Relaxed surfaces of NbMo2O8F (P21/m)

Miller indices refer to the conventional cell with roughly a = 3.9 Å, b = 11.1 Å, c = 7.2 Å, beta = 103.6°. A slab's termination, or an adsorbate's site, needn't be the most stable one. Unless it was free, the lattice is the bulk crystal's, which may come from another functional.

A (001) slab (4 F, 8 Mo, 4 Nb and 32 O atoms), relaxed in r2SCAN+rVV10:
48
Lattice="3.9168 0 0 0 11.1221 0 0 0 28.1931" pbc="T T F"
F 3.894 2.781 7.386
O 3.781 6.617 7.598
O 3.781 10.066 7.598
Nb 3.686 2.781 9.222
O 1.903 2.781 9.284
Mo 3.606 6.511 9.252
Mo 3.606 10.172 9.252
O 1.874 6.539 9.469
O 1.874 10.144 9.469
O 3.915 0.875 9.7
O 3.915 4.686 9.7
O 3.912 8.342 9.91
O 0.009 2.781 11.43
O 0.004 6.441 11.614
O 0.004 10.243 11.614
O 2.039 0.974 11.852
O 2.039 4.587 11.852
O 2.021 8.342 12.018
Mo 0.311 0.939 12.071
Mo 0.311 4.622 12.071
Nb 0.247 8.342 12.103
O 0.135 0.982 13.732
O 0.135 4.579 13.732
F 0.033 8.342 13.95
F 2.114 2.781 14.244
O 2.013 6.543 14.461
O 2.013 10.14 14.461
Nb 1.901 2.781 16.09
Mo 1.836 6.5 16.122
Mo 1.836 10.183 16.122
O 0.126 2.781 16.175
O 0.108 6.535 16.341
O 0.108 10.148 16.341
O 2.143 0.88 16.579
O 2.143 4.682 16.579
O 2.139 8.342 16.763
O 2.152 2.781 18.283
O 2.149 6.436 18.493
O 2.149 10.247 18.493
O 0.273 0.978 18.724
O 0.273 4.583 18.724
Mo 2.458 0.95 18.941
Mo 2.458 4.611 18.941
O 0.244 8.342 18.909
Nb 2.378 8.342 18.971
O 2.283 1.056 20.595
O 2.283 4.505 20.595
F 2.17 8.342 20.807

A (001) slab (6 F, 12 Mo, 6 Nb and 48 O atoms), relaxed in r2SCAN+rVV10 with the first 30 atoms held:
72
Lattice="3.9168 0 0 0 11.1221 0 0 0 35.1422" pbc="T T F"
O 0.128 0.972 13.651
O 0.128 4.589 13.651
F 0.034 8.342 13.854
F 2.114 2.781 14.339
O 2.019 6.533 14.542
O 2.019 10.15 14.542
O 0.132 2.781 16.227
Nb 1.887 2.781 16.17
Mo 1.826 6.496 16.183
Mo 1.826 10.187 16.183
O 0.117 6.529 16.376
O 0.117 10.154 16.376
O 2.136 0.883 16.645
O 2.136 4.678 16.645
O 2.137 8.342 16.795
O 2.158 2.781 18.347
O 2.159 6.444 18.497
O 2.159 10.239 18.497
O 0.261 0.968 18.766
O 0.261 4.593 18.766
O 0.246 8.342 18.915
Mo 2.469 0.935 18.96
Mo 2.469 4.626 18.96
Nb 2.408 8.342 18.972
O 2.276 0.972 20.6
O 2.276 4.589 20.6
F 2.181 8.342 20.803
F 0.344 2.781 21.288
O 0.25 6.533 21.492
O 0.25 10.15 21.492
F 3.889 2.781 7.304
O 3.777 6.613 7.514
O 3.777 10.07 7.514
Nb 3.681 2.781 9.141
O 1.898 2.781 9.204
Mo 3.602 6.51 9.168
Mo 3.602 10.174 9.168
O 1.87 6.538 9.385
O 1.87 10.145 9.385
O 3.91 0.876 9.616
O 3.91 4.685 9.616
O 3.907 8.342 9.823
O 0.004 2.781 11.352
O 0.001 6.44 11.527
O 0.001 10.244 11.527
O 2.036 0.977 11.776
O 2.036 4.584 11.776
O 2.021 8.342 11.942
Mo 0.306 0.939 11.992
Mo 0.306 4.622 11.992
Nb 0.244 8.342 12.013
Nb 0.134 2.781 23.13
O 2.274 2.781 23.2
Mo 0.072 6.5 23.15
Mo 0.072 10.183 23.15
O 2.259 6.538 23.366
O 2.259 10.145 23.366
O 0.376 0.879 23.615
O 0.376 4.682 23.615
O 0.374 8.342 23.79
O 0.388 2.781 25.319
O 0.384 6.437 25.526
O 0.384 10.246 25.526
O 2.425 0.977 25.758
O 2.425 4.584 25.758
O 2.397 8.342 25.938
Mo 0.693 0.949 25.975
Mo 0.693 4.612 25.975
Nb 0.614 8.342 26.002
O 0.517 1.052 27.628
O 0.517 4.509 27.628
F 0.406 8.342 27.838
